Relaxed surfaces of Ta5N6 (C2/m)

Miller indices refer to the conventional cell with roughly a = 5.3 Å, b = 9.2 Å, c = 5.3 Å, beta = 109.5°. A slab's termination, or an adsorbate's site, needn't be the most stable one. Unless it was free, the lattice is the bulk crystal's, which may come from another functional.

A (131) slab with H added as an adsorbate (1 H, 24 N and 20 Ta atoms), relaxed in r2SCAN with the first 22 atoms held:
45
Lattice="6.8907 0 0 2.69 8.1138 0 0 0 21.6832" pbc="T T F"
N 2.725 1.342 6.119
N 1.411 4.053 6.164
N 9.485 8.075 6.152
N 5.485 2.69 6.291
N 6.711 6.81 6.321
Ta 3.277 3.38 6.446
N 4.219 5.341 6.379
Ta 4.6 7.528 6.448
Ta 4.905 0.585 6.478
Ta 0.694 1.98 6.51
Ta 6.35 4.743 6.469
N 3.327 3.302 8.428
Ta 8.163 4.056 8.401
Ta 2.797 8.077 8.36
N 4.914 0.634 8.477
Ta 4.123 5.375 8.491
Ta 6.843 6.666 8.483
N 4.843 7.451 8.49
N 7.477 2.017 8.557
Ta 5.401 2.787 8.602
N 6.139 4.712 8.631
N 2.029 6.079 8.587
N 2.742 1.33 10.584
Ta 3.486 3.244 10.582
N 1.421 4.037 10.642
N 9.565 8.082 10.598
Ta 4.741 0.682 10.677
N 3.992 5.406 10.693
N 6.757 6.706 10.7
Ta 4.755 7.486 10.677
Ta 0.735 2.007 10.804
N 5.564 2.734 10.751
Ta 8.799 6.086 10.823
Ta 5.631 2.643 12.741
Ta 8.203 4.045 12.696
Ta 4.015 5.452 12.689
Ta 6.995 6.642 12.741
N 4.708 0.69 12.78
N 3.423 3.351 12.842
N 4.892 7.352 12.827
Ta 2.543 1.311 12.916
N 7.486 1.977 13.042
N 2.118 6.073 13.007
N 6.177 4.703 13.061
H 2.646 1.376 14.711

A (131) slab with H added as an adsorbate (1 H, 24 N and 20 Ta atoms), relaxed in r2SCAN with the first 22 atoms held:
45
Lattice="6.8907 0 0 2.69 8.1138 0 0 0 21.6832" pbc="T T F"
N 2.725 1.342 6.119
N 1.411 4.053 6.164
N 9.485 8.075 6.152
N 5.485 2.69 6.291
N 6.711 6.81 6.321
Ta 3.277 3.38 6.446
N 4.219 5.341 6.379
Ta 4.6 7.528 6.448
Ta 4.905 0.585 6.478
Ta 0.694 1.98 6.51
Ta 6.35 4.743 6.469
N 3.327 3.302 8.428
Ta 8.163 4.056 8.401
Ta 2.797 8.077 8.36
N 4.914 0.634 8.477
Ta 4.123 5.375 8.491
Ta 6.843 6.666 8.483
N 4.843 7.451 8.49
N 7.477 2.017 8.557
Ta 5.401 2.787 8.602
N 6.139 4.712 8.631
N 2.029 6.079 8.587
N 2.783 1.349 10.564
Ta 3.497 3.282 10.605
N 1.433 4.03 10.614
N 9.546 8.093 10.608
Ta 4.787 0.696 10.669
N 5.593 2.783 10.716
N 3.985 5.43 10.697
N 6.752 6.729 10.679
Ta 4.732 7.52 10.695
Ta 0.759 1.982 10.751
Ta 8.802 6.092 10.816
Ta 2.503 1.312 12.748
Ta 5.605 2.801 12.679
Ta 8.219 4.094 12.665
Ta 3.948 5.5 12.701
Ta 6.94 6.578 12.709
N 4.736 0.72 12.866
N 3.418 3.376 12.926
N 4.872 7.37 12.889
N 7.482 2.019 12.977
N 6.158 4.732 13.02
N 2.058 6.131 13.045
H 5.522 0.434 13.46

A (131) slab with N added as an adsorbate (25 N and 20 Ta atoms), relaxed in r2SCAN with the first 22 atoms held:
45
Lattice="6.8907 0 0 2.69 8.1138 0 0 0 21.6832" pbc="T T F"
N 2.725 1.342 6.119
N 1.411 4.053 6.164
N 9.485 8.075 6.152
N 5.485 2.69 6.291
N 6.711 6.81 6.321
Ta 3.277 3.38 6.446
N 4.219 5.341 6.379
Ta 4.6 7.528 6.448
Ta 4.905 0.585 6.478
Ta 0.694 1.98 6.51
Ta 6.35 4.743 6.469
N 3.327 3.302 8.428
Ta 8.163 4.056 8.401
Ta 2.797 8.077 8.36
N 4.914 0.634 8.477
Ta 4.123 5.375 8.491
Ta 6.843 6.666 8.483
N 4.843 7.451 8.49
N 7.477 2.017 8.557
Ta 5.401 2.787 8.602
N 6.139 4.712 8.631
N 2.029 6.079 8.587
Ta 4.773 0.699 10.643
N 2.747 1.325 10.571
Ta 3.509 3.257 10.555
N 1.433 4.013 10.621
N 9.562 8.074 10.586
N 3.994 5.398 10.714
N 6.756 6.732 10.683
Ta 4.75 7.449 10.696
Ta 0.708 1.987 10.787
N 5.58 2.766 10.79
Ta 8.794 6.074 10.812
Ta 2.481 1.258 12.718
Ta 1.383 4.064 12.671
Ta 7.106 6.738 12.737
N 4.704 0.721 12.82
Ta 5.547 2.599 12.816
N 3.312 3.252 12.766
Ta 4.056 5.472 12.774
N 4.905 7.332 12.899
N 7.475 2.033 13.047
N 2.181 6.062 13.039
N 6.453 4.853 13.307
N 5.325 4.319 13.951

A (131) slab with N added as an adsorbate (25 N and 20 Ta atoms), relaxed in r2SCAN with the first 22 atoms held:
45
Lattice="6.8907 0 0 2.69 8.1138 0 0 0 21.6832" pbc="T T F"
N 2.725 1.342 6.119
N 1.411 4.053 6.164
N 9.485 8.075 6.152
N 5.485 2.69 6.291
N 6.711 6.81 6.321
Ta 3.277 3.38 6.446
N 4.219 5.341 6.379
Ta 4.6 7.528 6.448
Ta 4.905 0.585 6.478
Ta 0.694 1.98 6.51
Ta 6.35 4.743 6.469
N 3.327 3.302 8.428
Ta 8.163 4.056 8.401
Ta 2.797 8.077 8.36
N 4.914 0.634 8.477
Ta 4.123 5.375 8.491
Ta 6.843 6.666 8.483
N 4.843 7.451 8.49
N 7.477 2.017 8.557
Ta 5.401 2.787 8.602
N 6.139 4.712 8.631
N 2.029 6.079 8.587
N 2.787 1.343 10.51
Ta 3.47 3.28 10.592
N 9.566 8.079 10.604
Ta 4.793 0.678 10.699
Ta 0.748 1.962 10.715
N 5.577 2.758 10.702
N 1.446 4.052 10.722
N 4.013 5.422 10.674
N 6.753 6.729 10.655
Ta 4.778 7.509 10.677
Ta 8.803 6.139 10.861
Ta 4.261 5.424 12.641
Ta 2.59 1.301 12.683
Ta 5.59 2.585 12.672
Ta 8.18 4.173 12.817
Ta 7.003 6.771 12.787
N 4.733 0.713 12.895
N 7.568 2.098 12.931
N 3.436 3.348 12.859
N 4.95 7.362 12.857
N 6.137 4.644 12.984
N 2.393 6.045 13.09
N 8.298 5.818 14.059

A (131) slab (24 N and 20 Ta atoms), relaxed in r2SCAN with the first 22 atoms held:
44
Lattice="6.8907 0 0 2.69 8.1138 0 0 0 21.6832" pbc="T T F"
N 2.725 1.342 6.119
N 1.411 4.053 6.164
N 9.485 8.075 6.152
N 5.485 2.69 6.291
N 6.711 6.81 6.321
Ta 3.277 3.38 6.446
N 4.219 5.341 6.379
Ta 4.6 7.528 6.448
Ta 4.905 0.585 6.478
Ta 0.694 1.98 6.51
Ta 6.35 4.743 6.469
N 3.327 3.302 8.428
Ta 8.163 4.056 8.401
Ta 2.797 8.077 8.36
N 4.914 0.634 8.477
Ta 4.123 5.375 8.491
Ta 6.843 6.666 8.483
N 4.843 7.451 8.49
N 7.477 2.017 8.557
Ta 5.401 2.787 8.602
N 6.139 4.712 8.631
N 2.029 6.079 8.587
N 2.767 1.342 10.547
Ta 3.504 3.263 10.583
N 1.427 4.033 10.623
N 9.565 8.088 10.595
Ta 4.787 0.68 10.684
N 3.992 5.419 10.707
N 6.754 6.721 10.696
Ta 4.749 7.504 10.7
Ta 0.741 1.995 10.78
N 5.579 2.754 10.759
Ta 8.8 6.085 10.823
Ta 2.56 1.304 12.708
Ta 5.634 2.684 12.737
Ta 8.219 4.073 12.671
Ta 4 5.472 12.705
Ta 6.998 6.635 12.735
N 4.689 0.715 12.793
N 3.425 3.364 12.889
N 4.888 7.358 12.866
N 7.499 2.002 13.016
N 2.111 6.094 13.034
N 6.186 4.712 13.068

A (10-1) slab with H added as an adsorbate (1 H, 24 N and 20 Ta atoms), relaxed in r2SCAN with the first 22 atoms held:
45
Lattice="6.1631 0 0 0 9.2552 0 0 0 21.5555" pbc="T T F"
N 3.1 0 5.564
N 6.123 0 6.086
N 0.089 2.933 6.348
N 3.005 2.969 6.274
N 0.089 6.322 6.348
N 3.005 6.286 6.274
Ta 1.62 1.364 6.384
Ta 4.502 1.43 6.399
Ta 1.61 4.628 6.448
Ta 4.502 7.825 6.399
Ta 1.62 7.891 6.384
Ta 3.076 0 8.342
Ta 0.067 3.121 8.342
Ta 0.067 6.134 8.342
N 1.588 1.599 8.428
N 4.58 1.65 8.444
Ta 3.017 3.255 8.398
Ta 3.017 6 8.398
N 4.58 7.605 8.444
N 1.588 7.656 8.428
N 4.666 4.628 8.515
N 1.448 4.628 8.674
N 0.066 0 10.384
N 3.023 0 10.539
N 3.116 2.983 10.62
N 6.101 3.03 10.631
N 6.1 6.225 10.631
N 3.116 6.272 10.62
Ta 4.664 1.38 10.658
Ta 1.472 1.49 10.686
Ta 4.616 4.627 10.72
Ta 1.472 7.765 10.685
Ta 4.664 7.875 10.658
Ta 6.042 0 12.604
N 1.453 1.72 12.676
Ta 3.168 3.18 12.652
Ta 6.108 3.251 12.663
Ta 6.107 6.004 12.663
Ta 3.167 6.074 12.651
N 1.452 7.535 12.676
N 4.684 1.663 12.826
N 4.683 7.592 12.826
N 1.575 4.627 13.049
N 4.604 4.627 13.692
H 4.578 4.628 14.722

A (10-1) slab with H added as an adsorbate (1 H, 24 N and 20 Ta atoms), relaxed in r2SCAN with the first 22 atoms held:
45
Lattice="6.1631 0 0 0 9.2552 0 0 0 21.5555" pbc="T T F"
N 3.1 0 5.564
N 6.123 0 6.086
N 0.089 2.933 6.348
N 3.005 2.969 6.274
N 0.089 6.322 6.348
N 3.005 6.286 6.274
Ta 1.62 1.364 6.384
Ta 4.502 1.43 6.399
Ta 1.61 4.628 6.448
Ta 4.502 7.825 6.399
Ta 1.62 7.891 6.384
Ta 3.076 0 8.342
Ta 0.067 3.121 8.342
Ta 0.067 6.134 8.342
N 1.588 1.599 8.428
N 4.58 1.65 8.444
Ta 3.017 3.255 8.398
Ta 3.017 6 8.398
N 4.58 7.605 8.444
N 1.588 7.656 8.428
N 4.666 4.628 8.515
N 1.448 4.628 8.674
N 0.049 0.001 10.336
N 3.03 0.001 10.542
Ta 4.682 1.367 10.64
N 3.116 2.978 10.609
N 6.096 3.039 10.632
N 6.097 6.217 10.633
N 3.116 6.279 10.608
Ta 4.682 7.889 10.64
Ta 1.444 1.456 10.676
Ta 1.445 7.801 10.675
Ta 4.598 4.628 10.761
Ta 3.133 3.128 12.615
Ta 6.113 3.234 12.635
Ta 6.115 6.022 12.635
Ta 3.134 6.13 12.615
Ta 6.095 0 12.734
N 1.47 1.721 12.701
N 1.47 7.536 12.701
N 4.672 1.673 12.774
N 4.673 7.585 12.774
N 1.566 4.629 12.997
N 4.573 4.629 13.15
H 6.106 0 14.513

A (10-1) slab with N added as an adsorbate (25 N and 20 Ta atoms), relaxed in r2SCAN with the first 22 atoms held:
45
Lattice="6.1631 0 0 0 9.2552 0 0 0 21.5555" pbc="T T F"
N 3.1 0 5.564
N 6.123 0 6.086
N 0.089 2.933 6.348
N 3.005 2.969 6.274
N 0.089 6.322 6.348
N 3.005 6.286 6.274
Ta 1.62 1.364 6.384
Ta 4.502 1.43 6.399
Ta 1.61 4.628 6.448
Ta 4.502 7.825 6.399
Ta 1.62 7.891 6.384
Ta 3.076 0 8.342
Ta 0.067 3.121 8.342
Ta 0.067 6.134 8.342
N 1.588 1.599 8.428
N 4.58 1.65 8.444
Ta 3.017 3.255 8.398
Ta 3.017 6 8.398
N 4.58 7.605 8.444
N 1.588 7.656 8.428
N 4.666 4.628 8.515
N 1.448 4.628 8.674
N 0.067 -0.001 10.365
N 3.025 0 10.528
N 3.112 2.988 10.616
N 6.109 3.033 10.634
N 6.109 6.222 10.634
N 3.112 6.267 10.615
Ta 4.67 1.382 10.651
Ta 1.446 1.514 10.693
Ta 4.633 4.627 10.747
Ta 1.448 7.74 10.694
Ta 4.67 7.873 10.65
Ta 6.087 0.001 12.588
N 4.663 1.595 12.732
N 1.451 1.653 12.729
Ta 3.146 3.091 12.723
Ta 3.147 6.163 12.723
N 1.451 7.602 12.727
N 4.664 7.659 12.731
Ta 6.137 3.209 12.754
Ta 6.137 6.045 12.753
N 1.568 4.628 13.008
N 4.602 3.918 13.97
N 4.602 5.334 13.969

A (10-1) slab with N added as an adsorbate (25 N and 20 Ta atoms), relaxed in r2SCAN with the first 22 atoms held:
45
Lattice="6.1631 0 0 0 9.2552 0 0 0 21.5555" pbc="T T F"
N 3.1 0 5.564
N 6.123 0 6.086
N 0.089 2.933 6.348
N 3.005 2.969 6.274
N 0.089 6.322 6.348
N 3.005 6.286 6.274
Ta 1.62 1.364 6.384
Ta 4.502 1.43 6.399
Ta 1.61 4.628 6.448
Ta 4.502 7.825 6.399
Ta 1.62 7.891 6.384
Ta 3.076 0 8.342
Ta 0.067 3.121 8.342
Ta 0.067 6.134 8.342
N 1.588 1.599 8.428
N 4.58 1.65 8.444
Ta 3.017 3.255 8.398
Ta 3.017 6 8.398
N 4.58 7.605 8.444
N 1.588 7.656 8.428
N 4.666 4.628 8.515
N 1.448 4.628 8.674
N 0.079 0.006 10.434
N 3.036 0.001 10.54
N 6.068 6.271 10.533
N 3.118 2.992 10.586
N 6.127 3.068 10.647
N 3.097 6.269 10.629
Ta 4.681 1.38 10.671
Ta 1.534 1.485 10.693
Ta 4.585 4.643 10.744
Ta 1.398 7.712 10.716
Ta 4.677 7.843 10.706
Ta 3.142 3.176 12.621
Ta 0.028 3.268 12.64
N 1.449 1.704 12.693
Ta 3.156 6.158 12.666
N 1.464 7.597 12.698
Ta 6.049 9.2 12.656
N 4.724 1.715 12.79
N 4.672 7.623 12.807
N 1.636 4.608 13.025
N 4.674 4.71 13.034
Ta 0.083 6.159 13.512
N 0.137 6.373 15.216

A (10-1) slab (24 N and 20 Ta atoms), relaxed in r2SCAN with the first 22 atoms held:
44
Lattice="6.1631 0 0 0 9.2552 0 0 0 21.5555" pbc="T T F"
N 3.1 0 5.564
N 6.123 0 6.086
N 0.089 2.933 6.348
N 3.005 2.969 6.274
N 0.089 6.322 6.348
N 3.005 6.286 6.274
Ta 1.62 1.364 6.384
Ta 4.502 1.43 6.399
Ta 1.61 4.628 6.448
Ta 4.502 7.825 6.399
Ta 1.62 7.891 6.384
Ta 3.076 0 8.342
Ta 0.067 3.121 8.342
Ta 0.067 6.134 8.342
N 1.588 1.599 8.428
N 4.58 1.65 8.444
Ta 3.017 3.255 8.398
Ta 3.017 6 8.398
N 4.58 7.605 8.444
N 1.588 7.656 8.428
N 4.666 4.628 8.515
N 1.448 4.628 8.674
N 0.079 0.004 10.383
N 3.024 0.002 10.54
N 3.11 2.98 10.612
N 6.102 3.03 10.629
N 6.102 6.23 10.629
N 3.111 6.28 10.612
Ta 4.672 1.375 10.657
Ta 1.461 1.51 10.715
Ta 4.614 4.63 10.713
Ta 1.461 7.752 10.715
Ta 4.672 7.886 10.657
Ta 6.079 0.001 12.607
N 1.439 1.698 12.707
Ta 3.191 3.201 12.659
Ta 6.071 3.267 12.673
Ta 6.071 5.993 12.673
Ta 3.191 6.058 12.658
N 1.439 7.563 12.707
N 4.686 1.661 12.782
N 4.685 7.599 12.781
N 1.568 4.63 12.97
N 4.592 4.63 13.498
